Relaxed structures from a DFT study of these cases:
- an O vacancy with added N near the interface of amorphous Al2O3 on amorphous In3GaZn2O8
- an O vacancy near the interface of amorphous Al2O3 on amorphous In3GaZn2O8

They can include metastable forms and reference structures, such as a clean host or a free molecule. Learned potentials proposed many of the starting structures, and made any amorphous part.

A periodic cell (Al52Ga10In30NO157Zn20, charge -1), relaxed in r2SCAN:
270
Lattice="11 0 0 0 11 0 0 0 26.1985" pbc="T T T"
O 7.511 9.456 0.243
O 0.288 10.105 0.335
In 8.243 3.55 0.418
In 2.392 3.704 0.513
O 5.539 7.137 0.588
Zn 6.884 0.247 0.712
Zn 3.545 0.362 0.732
Ga 5.682 5.247 1.012
O 9.199 5.247 1.032
O 5.98 3.19 1.127
In 3.451 7.425 1.078
In 9.351 9.131 1.138
O 1.311 7.767 1.186
O 3.791 5.176 1.371
In 0.082 6.062 1.489
Zn 10.981 2.519 1.734
O 3.262 9.688 1.724
O 9.127 2.253 1.76
O 3.281 2.011 1.911
Zn 1.334 9.683 2.032
O 1.006 4.087 2.307
O 5.872 0.107 2.405
O 9.421 7.516 2.474
O 0.847 0.806 2.638
O 8.856 10.525 2.638
Zn 8.417 5.75 2.726
In 5.32 2.112 2.76
O 6.48 5.621 2.751
O 3.921 7.254 3.147
Zn 4.053 5.129 3.36
Ga 2.352 1.536 3.482
In 4.286 9.456 3.536
Ga 10.332 0.111 3.556
Zn 8.827 2.744 3.58
O 0.555 6.553 3.687
O 0.237 9.447 3.702
O 7.124 1.962 3.957
O 9.411 4.524 4.04
In 7.255 10.697 4.147
O 4.673 3.495 4.201
Ga 10.169 7.76 4.181
O 6.14 8.915 4.213
O 3.549 0.35 4.29
In 0.631 4.46 4.349
Zn 2.325 7.125 4.301
In 6.378 6.869 4.565
O 10.007 1.517 4.653
O 2.656 5.289 4.84
O 1.762 2.575 4.9
O 8.511 7.13 5.065
O 2.962 8.708 5.246
Zn 1.197 9.48 5.42
In 6.29 2.863 5.639
O 8.817 10.15 5.616
O 6.824 4.974 5.685
O 6.345 0.472 6.01
O 10.828 8.114 5.969
Zn 4.313 0.462 6.054
In 8.931 5 6.083
In 3.144 3.861 6.18
O 0.087 4.837 6.341
O 5.179 6.934 6.305
In 9.13 1.035 6.505
Zn 1.157 1.588 6.532
O 4.499 2.342 6.625
O 8.11 2.947 6.777
In 8.85 8.402 6.887
O 1.21 10.652 6.908
Zn 0.372 6.562 7.094
In 3.886 8.237 7.151
Zn 5.865 5.463 7.333
O 10.604 1.951 7.556
O 4.302 10.277 7.635
O 2.108 2.844 7.748
O 9.347 6.417 7.694
O 1.784 7.743 7.906
In 6.426 10.741 8.027
O 4.173 4.694 8.078
O 7.168 8.73 8.069
Ga 0.927 9.456 8.248
O 8.351 0.537 8.421
In 3.986 2.521 8.705
O 10.174 9.149 8.841
O 5.946 1.699 8.929
In 7.784 2.757 8.884
O 6.828 4.8 8.934
In 0.373 3.014 9.117
Zn 8.632 5.579 9.285
O 4.381 8.007 9.276
O 9.443 3.837 9.754
Zn 2.273 7.474 9.848
O 1.8 9.628 9.88
In 3.94 10.082 9.881
O 3.242 1.047 9.983
In 4.814 5.18 10.05
In 6.569 8.16 10.001
In 9.28 0.048 10.196
O 6.059 10.214 10.239
O 10.848 1.341 10.423
O 1.801 3.737 10.434
Ga 10.158 8.03 10.378
O 8.508 7.171 10.458
Zn 1.494 0.432 10.678
O 4.618 3.223 10.724
O 0.525 6.88 10.666
Zn 5.955 1.585 10.924
O 7.962 1.649 10.91
O 3.196 6.274 11.069
O 6.03 6.426 11.181
Ga 2.994 2.761 11.583
O 9.851 9.49 11.557
In 9.263 2.897 11.91
In 1.409 5.29 11.91
O 3.754 9.48 12.007
Zn 7.897 6.326 12.181
O 2.124 1.292 12.323
In 4.507 7.417 12.304
O 10.831 3.98 12.541
O 6.284 8.529 12.646
O 5.33 1.187 12.694
O 8.017 4.499 12.712
Zn 5.543 10.301 12.759
O 2.921 4.083 12.869
O 10.048 1.336 13.326
Ga 9.936 8.92 13.329
O 8.721 7.514 13.529
Ga 0.871 1.409 13.624
In 2.475 9.398 13.632
O 0.635 8.323 13.746
O 3.43 7.468 14.005
O 0.918 5.628 14.075
Ga 5.928 1.969 14.218
O 5.692 3.816 14.279
Al 10.984 4.182 14.278
Al 7.502 4.147 14.356
Zn 3.861 4.409 14.412
O 7.74 2.353 14.488
O 1.347 10.891 14.544
In 7.145 8.468 14.58
O 6.364 10.413 14.662
O 0.976 2.824 14.777
O 9.402 9.865 14.847
Al 0.768 7.061 14.992
In 9.2 1.025 15.247
O 9.518 4.404 15.304
O 7.307 5.62 15.424
O 3.126 9.354 15.684
O 5.288 1.521 15.948
O 4.089 5.729 15.914
O 10.243 7.215 15.913
Al 3.687 7.599 15.851
O 5.659 7.627 15.939
Al 8.947 5.997 16.091
O 1.971 6.88 16.229
Al 1.879 10.488 16.235
Al 6.175 0.009 16.293
O 3.063 3.496 16.278
Al 9.784 8.922 16.343
Al 5.791 5.788 16.464
Al 1.292 2.617 16.558
O 8.112 8.328 16.628
O 10.451 2.011 16.728
Al 2.413 5.172 16.68
O 7.867 0.31 16.791
O 2.133 1.101 16.824
O 0.324 9.706 16.883
Al 4.567 2.816 16.973
O 0.7 4.342 16.951
Al 9.786 3.61 17.228
O 5.747 4.124 17.297
O 5.525 9.798 17.382
Al 6.552 8.221 17.504
O 8.077 2.856 17.688
O 8.89 5.185 17.679
O 3.878 7.724 17.843
O 6.6 6.376 18.014
O 2.62 10.229 18.173
Al 7.916 1.229 18.305
Al 7.264 4.334 18.263
Al 4.107 9.374 18.328
O 2.577 5.295 18.431
O 4.196 1.98 18.455
Al 0.849 9.649 18.62
Al 2.539 1.103 18.678
O 1.469 2.601 18.66
Al 2.683 6.969 18.91
Al 1.097 4.396 19.029
O 6.465 0.641 19.137
O 10.263 3.546 19.063
O 1.317 8.035 19.095
O 6.822 8.55 19.241
O 10.143 9.166 19.193
O 9.322 0.926 19.329
O 0.076 5.842 19.333
O 0.816 0.268 19.425
Al 10.887 1.89 19.391
Al 9.449 5.146 19.71
Al 7.187 6.808 19.728
Al 10.655 7.51 19.837
O 8.918 6.896 19.915
Al 5.029 1.526 19.981
N 7.557 4.552 20.083
O 4.511 9.353 20.11
Al 9.437 10.392 20.223
Al 6.357 9.991 20.276
O 3.267 0.877 20.405
O 3.356 6.838 20.53
O 1.769 4.351 20.846
O 5.819 6.414 20.802
O 5.745 2.796 21.042
O 7.941 10.263 21.049
O 0.41 1.972 21.13
Al 0.97 0.244 21.327
O 5.501 0.322 21.331
Al 5.909 4.66 21.265
Al 4.78 7.801 21.277
O 2.022 9.789 21.411
O 9.821 4.811 21.5
Al 3.736 10.456 21.463
Al 2.849 5.545 21.597
O 0.088 7.51 21.562
O 10.407 10.46 21.647
Al 8.319 3.981 21.825
O 6.187 8.761 21.927
Al 1.284 3.135 22.059
O 4.242 4.621 22.186
Al 6.423 1.596 22.354
Al 0.07 5.836 22.401
Al 1.637 8.226 22.356
O 8.137 2.301 22.579
O 3.604 8.353 22.569
Al 7.527 9.623 22.646
O 7.035 4.844 22.729
O 1.839 6.4 22.745
O 2.682 2.464 22.991
O 1.015 0.452 23.167
O 0.595 4.169 23.248
O 3.911 10.95 23.255
Al 10.527 10.215 23.39
O 6.854 0.071 23.488
Al 4.073 3.419 23.494
O 8.997 9.068 23.491
O 5.526 2.417 23.677
Al 2.546 0.874 23.804
O 10.093 6.085 23.903
O 0.715 8.901 23.869
O 5.008 6.464 24.044
Al 6.555 5.747 24.175
Al 4.083 7.895 24.193
Al 8.753 1.869 24.276
Al 5.309 10.787 24.337
Al 9.27 7.54 24.413
O 9.956 0.541 24.589
Al 10.773 4.569 24.733
O 9.427 3.427 24.816
O 7.563 7.137 24.754
O 5.304 9.091 24.828
O 3.954 3.405 25.278
O 2.752 8.011 25.335
O 2.283 0.448 25.454
Al 5.671 2.617 25.544
O 6.546 4.618 25.548
O 7.456 1.831 25.554
Al 0.97 8.457 25.64
Al 0.508 0.691 25.658
O 5.146 0.778 25.817
Al 6.506 8.185 25.779
O 10.206 7.873 25.855
O 0.921 5.114 25.955
O 0.717 2.35 26.171

A periodic cell (Al52Ga10In30NO157Zn20, net moment 1 μB), relaxed in r2SCAN:
270
Lattice="11 0 0 0 11 0 0 0 26.1985" pbc="T T T"
O 0.358 10.099 0.21
O 7.537 9.473 0.261
In 8.242 3.517 0.391
In 2.543 3.75 0.632
O 5.547 7.155 0.626
Zn 6.927 0.23 0.836
Zn 3.583 0.352 0.786
O 9.242 5.181 0.997
Ga 5.727 5.264 1.062
In 3.475 7.461 1.109
In 9.394 9.128 1.11
O 5.965 3.181 1.161
O 1.33 7.751 1.172
O 3.849 5.218 1.42
In 0.098 6.048 1.433
Zn 0.036 2.446 1.624
O 9.169 2.25 1.721
O 3.276 9.685 1.743
O 3.288 2.05 1.917
Zn 1.34 9.735 1.966
O 1.038 3.99 2.279
O 9.438 7.495 2.425
O 5.843 0.112 2.451
O 0.856 0.809 2.564
O 8.847 10.541 2.581
Zn 8.462 5.726 2.703
In 5.322 2.123 2.811
O 6.532 5.631 2.76
O 3.942 7.268 3.171
Zn 4.109 5.191 3.421
Ga 10.325 0.113 3.513
Ga 2.332 1.559 3.473
Zn 8.859 2.745 3.543
O 0.571 6.526 3.624
O 0.236 9.454 3.633
In 4.29 9.471 3.573
O 7.155 1.977 3.95
O 9.438 4.521 4.018
Ga 10.187 7.741 4.135
O 4.705 3.537 4.214
O 6.157 8.925 4.212
In 7.263 10.706 4.165
O 3.545 0.389 4.273
In 0.645 4.447 4.323
Zn 2.316 7.136 4.296
O 10.041 1.521 4.611
In 6.415 6.889 4.575
O 2.652 5.303 4.833
O 1.769 2.593 4.888
O 8.537 7.141 5.031
O 2.953 8.733 5.222
Zn 1.182 9.499 5.371
In 6.313 2.887 5.64
O 8.844 10.171 5.579
O 6.849 5.003 5.69
O 10.849 8.111 5.907
Zn 4.297 0.514 6.05
O 6.33 0.493 5.984
In 8.957 5.009 6.068
In 3.149 3.903 6.195
O 0.107 4.852 6.314
O 5.157 6.942 6.277
In 9.166 1.053 6.477
Zn 1.182 1.598 6.517
O 4.513 2.385 6.618
O 8.139 2.96 6.746
In 8.876 8.422 6.861
O 1.201 10.666 6.856
Zn 0.39 6.578 7.072
In 3.889 8.271 7.13
Zn 5.862 5.493 7.327
O 10.627 1.964 7.534
O 4.286 10.316 7.615
O 2.122 2.851 7.727
O 9.369 6.441 7.664
O 1.792 7.771 7.867
O 7.162 8.748 8.007
In 6.422 10.766 8
O 4.174 4.729 8.082
Ga 0.939 9.481 8.209
O 8.353 0.551 8.372
In 3.99 2.561 8.707
In 7.78 2.775 8.848
O 10.181 9.168 8.785
O 5.944 1.722 8.901
O 6.835 4.826 8.916
In 0.389 3.031 9.097
Zn 8.643 5.602 9.255
O 4.364 8.054 9.252
O 9.451 3.853 9.689
Zn 2.3 7.507 9.81
O 1.805 9.668 9.839
In 6.565 8.19 9.945
In 3.94 10.128 9.87
O 3.243 1.098 10.012
In 9.28 0.068 10.149
In 4.845 5.197 10.06
O 6.06 10.238 10.195
Ga 10.171 8.052 10.329
O 10.843 1.364 10.397
O 1.863 3.731 10.376
O 8.514 7.21 10.406
O 0.545 6.904 10.598
Zn 1.478 0.443 10.671
O 4.647 3.246 10.722
Zn 5.966 1.62 10.909
O 7.959 1.657 10.859
O 3.218 6.307 11.053
O 6.024 6.501 11.157
O 9.868 9.518 11.505
Ga 3.014 2.73 11.564
In 9.251 2.933 11.826
In 1.449 5.302 11.821
O 3.721 9.54 12.006
Zn 7.89 6.368 12.124
O 2.098 1.28 12.33
In 4.486 7.486 12.292
O 10.864 3.995 12.382
O 7.941 4.506 12.542
O 6.25 8.592 12.641
O 5.29 1.242 12.673
O 2.901 4.067 12.842
Zn 5.508 10.36 12.775
O 10.004 1.403 13.294
Ga 9.92 8.965 13.281
O 8.699 7.564 13.473
Ga 0.822 1.433 13.601
In 2.45 9.48 13.645
O 0.623 8.383 13.716
O 0.913 5.663 13.991
O 3.4 7.537 14.002
Al 10.96 4.221 14.106
Ga 5.869 2.073 14.181
O 5.673 3.917 14.206
Al 7.528 4.218 14.237
Zn 3.84 4.507 14.354
O 7.681 2.416 14.454
In 7.126 8.508 14.55
O 1.292 10.949 14.589
O 0.924 2.887 14.722
O 6.328 10.449 14.655
O 9.401 9.924 14.801
O 9.425 4.513 14.922
Al 0.746 7.086 14.925
In 9.118 1.078 15.201
O 7.266 5.721 15.307
O 3.037 9.382 15.725
O 10.195 7.25 15.828
Al 3.622 7.636 15.848
O 5.223 1.584 15.905
O 4.039 5.772 15.899
Al 8.969 5.951 15.888
O 5.607 7.691 15.928
O 1.904 6.88 16.212
Al 6.117 0.073 16.265
O 2.994 3.527 16.285
Al 9.752 8.953 16.284
Al 1.793 10.52 16.281
Al 5.768 5.862 16.366
Al 1.215 2.641 16.476
O 8.064 8.486 16.599
O 10.376 2.061 16.673
Al 2.36 5.192 16.695
O 7.797 0.397 16.782
O 2.041 1.143 16.884
Al 4.534 2.88 16.946
O 0.256 9.713 16.956
O 0.633 4.299 17.055
O 5.742 4.191 17.179
Al 9.772 3.562 17.422
O 8.876 5.133 17.45
O 5.459 9.867 17.377
Al 6.519 8.312 17.451
O 8.033 2.868 17.834
O 3.837 7.756 17.863
O 6.621 6.434 17.963
Al 7.266 4.46 18.086
O 2.557 10.256 18.228
Al 7.895 1.213 18.346
Al 4.063 9.412 18.346
O 4.203 2.043 18.448
O 2.525 5.307 18.452
Al 2.544 1.141 18.705
Al 0.801 9.604 18.694
O 1.425 2.56 18.843
Al 2.699 6.964 18.956
Al 1.091 4.364 19.092
O 6.449 0.615 19.184
O 10.198 3.473 19.207
O 1.302 7.984 19.176
O 6.821 8.625 19.207
O 10.116 9.064 19.313
O 9.307 0.875 19.367
O 10.994 5.733 19.475
O 0.738 0.182 19.596
Al 10.877 1.835 19.557
Al 7.167 6.936 19.664
N 7.505 4.583 19.939
Al 10.634 7.414 19.932
Al 5.047 1.555 19.972
Al 9.416 4.982 20.031
O 8.849 6.76 20.053
O 4.51 9.365 20.139
Al 6.355 10.032 20.298
Al 9.463 10.357 20.284
O 3.336 0.875 20.391
O 3.422 6.79 20.553
O 5.932 6.417 20.838
O 1.823 4.324 20.909
O 5.853 2.819 21.004
O 7.948 10.23 21.088
O 0.414 1.909 21.301
Al 6.119 4.645 21.319
Al 4.805 7.78 21.301
O 5.53 0.356 21.403
Al 0.918 0.194 21.495
Al 3.764 10.48 21.496
Al 2.927 5.509 21.649
O 0.118 7.42 21.646
O 2.045 9.83 21.565
O 9.839 4.64 21.721
O 10.376 10.41 21.775
O 6.16 8.784 21.961
Al 1.361 3.104 22.099
O 4.35 4.596 22.212
Al 6.453 1.663 22.313
Al 1.67 8.165 22.406
Al 0.118 5.759 22.589
O 3.611 8.298 22.585
O 8.128 2.237 22.675
Al 7.534 9.569 22.671
O 1.893 6.33 22.817
Al 8.734 3.986 22.937
O 7.151 4.84 22.86
O 2.765 2.404 22.982
O 3.95 10.909 23.319
O 0.684 4.06 23.365
O 0.992 0.426 23.458
Al 4.126 3.407 23.512
O 8.948 8.893 23.501
Al 10.418 9.997 23.469
O 7.001 0.074 23.59
O 5.561 2.378 23.706
Al 2.629 0.876 23.894
O 9.934 5.916 23.907
O 0.714 8.806 23.879
O 4.984 6.439 24.081
Al 4.112 7.902 24.216
Al 8.482 1.458 24.269
Al 6.527 5.755 24.256
Al 5.379 10.789 24.374
Al 9.24 7.383 24.47
O 9.799 0.321 24.591
O 9.292 3.357 24.571
O 5.362 9.083 24.822
O 7.537 7.1 24.865
Al 0.005 3.936 24.963
O 3.981 3.394 25.295
Al 0.501 0.652 25.374
O 2.79 8.057 25.355
O 2.322 0.693 25.577
Al 5.648 2.576 25.61
O 6.561 4.601 25.597
Al 0.996 8.431 25.646
O 7.426 1.775 25.668
O 5.157 0.753 25.849
Al 6.524 8.203 25.84
O 0.397 2.384 25.859
O 10.232 7.816 25.854
O 1.004 4.99 25.985

A periodic cell (Al52Ga10In30NO157Zn20, charge +1), relaxed in r2SCAN:
270
Lattice="11 0 0 0 11 0 0 0 26.1985" pbc="T T T"
O 7.528 9.44 0.25
O 0.339 10.043 0.231
In 8.198 3.505 0.473
O 5.499 7.135 0.611
In 2.574 3.704 0.673
Zn 6.975 0.208 0.849
Zn 3.612 0.302 0.809
O 9.24 5.162 1.006
Ga 5.721 5.258 1.067
In 3.435 7.423 1.123
In 9.383 9.076 1.106
O 5.995 3.126 1.161
O 1.29 7.706 1.175
O 3.854 5.183 1.434
In 0.109 5.978 1.471
Zn 0.052 2.395 1.64
O 9.185 2.216 1.725
O 3.268 9.632 1.75
O 3.294 2.006 1.921
Zn 1.334 9.698 1.981
O 1.037 3.956 2.288
O 5.851 0.084 2.44
O 9.45 7.464 2.426
O 0.863 0.766 2.572
O 8.842 10.512 2.563
O 6.537 5.616 2.75
Zn 8.467 5.714 2.724
In 5.33 2.086 2.821
O 3.931 7.232 3.175
Zn 4.125 5.173 3.439
Ga 10.314 0.073 3.519
Ga 2.336 1.519 3.483
Zn 8.874 2.718 3.555
O 0.573 6.489 3.64
O 0.231 9.421 3.637
In 4.288 9.43 3.583
O 7.168 1.951 3.948
O 9.446 4.497 4.022
Ga 10.195 7.715 4.142
O 4.721 3.513 4.207
O 6.163 8.896 4.199
In 7.261 10.681 4.165
O 3.564 0.361 4.269
In 0.651 4.41 4.346
Zn 2.315 7.106 4.321
O 10.057 1.495 4.606
In 6.424 6.87 4.587
O 2.655 5.273 4.835
O 1.78 2.564 4.89
O 8.544 7.119 5.029
O 2.957 8.708 5.226
Zn 1.185 9.474 5.372
In 6.324 2.868 5.637
O 8.856 10.156 5.564
O 6.851 4.988 5.689
O 10.855 8.09 5.912
O 6.334 0.476 5.98
Zn 4.3 0.502 6.052
In 8.962 4.997 6.074
In 3.16 3.891 6.205
O 0.11 4.829 6.334
O 5.16 6.932 6.282
In 9.177 1.038 6.473
Zn 1.199 1.574 6.524
O 4.523 2.373 6.617
O 8.154 2.949 6.738
O 1.223 10.647 6.849
In 8.882 8.414 6.865
Zn 0.395 6.562 7.084
In 3.896 8.261 7.142
Zn 5.869 5.483 7.33
O 10.641 1.926 7.543
O 4.288 10.309 7.618
O 2.131 2.839 7.726
O 9.372 6.435 7.663
O 1.8 7.76 7.872
O 7.167 8.746 8.012
In 6.424 10.764 8
O 4.179 4.726 8.086
Ga 0.948 9.472 8.206
O 8.356 0.547 8.364
In 4.002 2.565 8.707
In 7.789 2.776 8.839
O 10.188 9.167 8.776
O 5.952 1.725 8.893
O 6.843 4.824 8.919
In 0.398 3.038 9.079
Zn 8.645 5.608 9.257
O 4.368 8.057 9.267
O 9.463 3.859 9.674
Zn 2.309 7.508 9.814
O 1.808 9.677 9.836
In 3.939 10.14 9.864
O 3.242 1.113 10.019
In 6.573 8.204 9.957
In 9.291 0.077 10.135
In 4.858 5.204 10.064
O 6.058 10.252 10.195
Ga 10.182 8.057 10.324
O 10.841 1.389 10.409
O 1.866 3.727 10.372
O 8.523 7.218 10.403
O 0.555 6.912 10.604
Zn 1.47 0.447 10.665
O 4.657 3.253 10.72
Zn 5.98 1.64 10.901
O 7.968 1.666 10.85
O 3.229 6.308 11.062
O 6.032 6.508 11.168
Ga 3.022 2.714 11.548
O 9.887 9.534 11.493
In 9.279 2.943 11.795
In 1.46 5.301 11.812
O 3.723 9.567 12.003
Zn 7.906 6.374 12.116
O 2.102 1.265 12.333
In 4.487 7.515 12.279
O 10.864 4.027 12.387
O 7.973 4.515 12.537
O 6.257 8.626 12.607
O 5.282 1.274 12.662
Zn 5.512 10.393 12.739
O 2.888 4.042 12.838
O 10.011 1.426 13.285
Ga 9.941 8.989 13.268
O 8.719 7.588 13.457
Ga 0.826 1.458 13.594
In 2.454 9.53 13.64
O 0.636 8.412 13.723
O 0.938 5.677 14.012
O 3.383 7.586 13.982
Al 10.965 4.246 14.108
Ga 5.868 2.11 14.162
O 5.681 3.956 14.194
Al 7.543 4.234 14.222
Zn 3.835 4.517 14.326
O 7.678 2.439 14.459
In 7.156 8.559 14.501
O 6.345 10.488 14.629
O 1.285 10.978 14.6
O 0.917 2.904 14.725
O 9.419 9.951 14.791
Al 0.755 7.112 14.924
O 9.444 4.521 14.958
In 9.13 1.109 15.182
O 7.287 5.742 15.275
O 10.2 7.276 15.83
Al 3.617 7.661 15.807
O 3.04 9.416 15.75
O 5.219 1.616 15.889
O 4.032 5.799 15.858
Al 8.975 5.978 15.889
O 5.599 7.719 15.851
Al 6.132 0.119 16.232
O 1.909 6.918 16.222
O 2.986 3.553 16.286
Al 5.772 5.88 16.288
Al 9.763 8.983 16.274
Al 1.778 10.552 16.283
Al 1.208 2.671 16.472
O 8.06 8.535 16.577
O 10.368 2.092 16.686
Al 2.369 5.225 16.683
O 7.808 0.439 16.765
O 2.025 1.175 16.903
Al 4.526 2.904 16.933
O 0.27 9.723 16.984
O 5.723 4.227 17.142
O 0.646 4.332 17.075
O 5.455 9.912 17.34
Al 9.771 3.605 17.411
Al 6.478 8.336 17.354
O 8.876 5.179 17.471
O 8.023 2.92 17.845
O 3.89 7.772 17.844
O 6.661 6.475 17.861
Al 7.228 4.496 18.055
Al 7.918 1.259 18.319
Al 4.046 9.444 18.273
O 2.559 10.304 18.251
O 4.21 2.074 18.449
O 2.57 5.334 18.448
Al 2.527 1.191 18.716
Al 0.847 9.642 18.732
O 1.407 2.6 18.868
Al 2.799 6.971 18.967
O 6.455 0.648 19.132
Al 1.135 4.395 19.086
O 6.777 8.641 19.125
O 10.154 3.515 19.205
O 1.423 8.021 19.271
O 10.191 9.095 19.344
O 9.284 0.892 19.392
O 0.07 5.76 19.504
Al 7.33 7.017 19.484
O 0.736 0.233 19.625
Al 10.854 1.879 19.578
N 7.401 4.648 19.928
Al 10.713 7.449 19.942
Al 5.052 1.549 19.962
Al 9.434 5.056 19.993
O 8.959 6.841 19.971
O 4.475 9.39 20.113
Al 6.359 10.094 20.131
Al 9.451 10.361 20.293
O 3.334 0.955 20.398
O 6.43 5.854 20.458
O 3.706 6.702 20.523
O 1.903 4.331 20.91
O 7.898 10.107 21.027
O 5.898 2.653 21.083
O 5.527 0.238 21.347
O 0.388 1.963 21.322
Al 4.662 7.977 21.303
Al 6.164 4.37 21.436
Al 0.865 0.244 21.549
Al 3.725 10.582 21.479
O 2.019 9.887 21.566
O 9.852 4.66 21.666
Al 3.023 5.492 21.654
O 0.089 7.469 21.681
O 10.317 10.458 21.808
O 6.224 8.379 21.912
Al 1.375 3.138 22.102
O 4.429 4.529 22.207
Al 6.516 1.498 22.395
Al 1.622 8.228 22.428
Al 0.111 5.78 22.553
O 3.546 8.343 22.613
Al 7.45 9.424 22.602
O 8.158 2.228 22.747
O 1.915 6.357 22.728
O 7.16 4.801 22.906
O 2.757 2.435 23.012
Al 8.83 4.131 23.019
O 3.938 10.944 23.295
O 0.67 4.102 23.363
O 0.993 0.482 23.46
Al 4.161 3.361 23.542
O 8.89 8.844 23.467
Al 10.316 9.965 23.481
O 6.874 10.918 23.482
O 5.579 2.316 23.723
O 9.781 5.869 23.79
Al 2.627 0.894 23.912
O 0.679 8.846 23.89
O 4.899 6.358 24.053
Al 4.055 7.834 24.23
Al 8.664 1.617 24.34
Al 6.469 5.734 24.268
Al 9.164 7.344 24.45
Al 5.335 10.73 24.381
O 9.809 0.298 24.623
O 9.37 3.356 24.621
O 5.295 9.024 24.816
O 7.466 7.089 24.854
Al 0.097 3.846 24.997
O 4 3.332 25.318
O 2.728 7.983 25.348
Al 0.532 0.571 25.385
O 2.348 0.581 25.581
Al 5.671 2.503 25.617
O 6.555 4.601 25.619
O 7.467 1.754 25.65
Al 0.953 8.392 25.655
O 10.197 7.769 25.799
O 5.183 0.696 25.86
O 0.462 2.309 25.87
Al 6.482 8.193 25.851
O 1.035 4.946 25.997
